Relaxed crystal structures

Sb3O7F (Cmmm), relaxed in r2SCAN:
{"group": "Cmmm", "cell": {"a": 6.406, "b": 10.845, "c": 3.784}, "sites": [["Sb", "2a", 0, 0, 0], ["Sb", "4i", 0, 0.3042, 0], ["O", "2d", 0, 0, 0.5], ["O", "4j", 0, 0.3185, 0.5], ["O", "8p", 0.1907, 0.1465, 0], ["F", "2b", 0.5, 0, 0]]}

TiOF (P4/mmm), relaxed in r2SCAN:
{"group": "P4/mmm", "cell": {"a": 2.859, "c": 3.93}, "sites": [["Ti", "1a", 0, 0, 0], ["O", "1c", 0.5, 0.5, 0], ["F", "1b", 0, 0, 0.5]]}

TiOF (P21/c), relaxed in r2SCAN:
{"group": "P2_1/c", "cell": {"a": 6.066, "b": 4.767, "c": 5.636, "beta": 122.38}, "sites": [["Ti", "4e", 0.2165, 1.0154, -0.0121], ["O", "4e", 0.1052, 0.2044, 0.2073], ["F", "4e", 0.402, 0.6934, 0.3024]]}

TiOF (P42/m), relaxed in r2SCAN:
{"group": "P4_2/m", "cell": {"a": 6.572, "c": 3.167}, "sites": [["Ti", "4j", 0.768, 0.2329, 0], ["O", "4j", 0.051, 0.2661, 0], ["F", "4j", 0.4481, 0.2643, 0]]}

Ba6Sb3O2 (I4/mmm), relaxed in r2SCAN:
{"group": "I4/mmm", "cell": {"a": 5.311, "c": 28.1}, "sites": [["Ba", "4e", 0, 0, 0.3049], ["Ba", "8g", 0, 0.5, 0.0853], ["Sb", "2a", 0, 0, 0], ["Sb", "4e", 0, 0, 0.1741], ["O", "4e", 0, 0, 0.3947]]}

Ba6Sb3O2 (C2/m), relaxed in r2SCAN:
{"group": "C2/m", "cell": {"a": 25.061, "b": 5.012, "c": 15.505, "beta": 122.67}, "sites": [["Ba", "4i", 0.4274, 0, 0.8321], ["Ba", "4i", 0.6355, 0, 0.9206], ["Ba", "4i", 0.9965, 0, 0.7028], ["Ba", "4i", 0.792, 0, 0.8197], ["Ba", "4i", 0.5959, 0, 0.6465], ["Ba", "4i", 0.2337, 0, 0.5914], ["Sb", "4i", 0.0461, 0, 0.9708], ["Sb", "4i", 0.3685, 0, 0.553], ["Sb", "4i", 0.184, 0, 0.8154], ["O", "4i", 0.5446, 0, 0.744], ["O", "4i", 0.3172, 0, 0.7764]]}

Ca7Sb3O2 (I4/mmm), relaxed in r2SCAN:
{"group": "I4/mmm", "cell": {"a": 4.708, "c": 26.129}, "sites": [["Ca", "2a", 0, 0, 0], ["Ca", "4e", 0, 0, 0.1994], ["Ca", "8g", 0, 0.5, 0.094], ["Sb", "2b", 0, 0, 0.5], ["Sb", "4e", 0, 0, 0.3207], ["O", "4e", 0, 0, 0.0899]]}

Ca7SnSb2O2 (I4mm), no spin, relaxed in r2SCAN:
{"group": "I4mm", "cell": {"a": 4.702, "c": 26.864}, "sites": [["Ca", "2a", 0, 0, 0], ["Ca", "2a", 0, 0, 0.2012], ["Ca", "2a", 0, 0, 0.7931], ["Ca", "4b", 0, 0.5, 0.0971], ["Ca", "4b", 0, 0.5, 0.9043], ["Sb", "2a", 0, 0, 0.4968], ["Sb", "2a", 0, 0, 0.3226], ["Sn", "2a", 0, 0, 0.6778], ["O", "2a", 0, 0, 0.0843], ["O", "2a", 0, 0, 0.9124]]}

Ba7Sb3O2 (I4/mmm), relaxed in r2SCAN:
{"group": "I4/mmm", "cell": {"a": 5.324, "c": 29.384}, "sites": [["Ba", "2a", 0, 0, 0], ["Ba", "4e", 0, 0, 0.2026], ["Ba", "8g", 0, 0.5, 0.0957], ["Sb", "2b", 0, 0, 0.5], ["Sb", "4e", 0, 0, 0.3214], ["O", "4e", 0, 0, 0.0915]]}
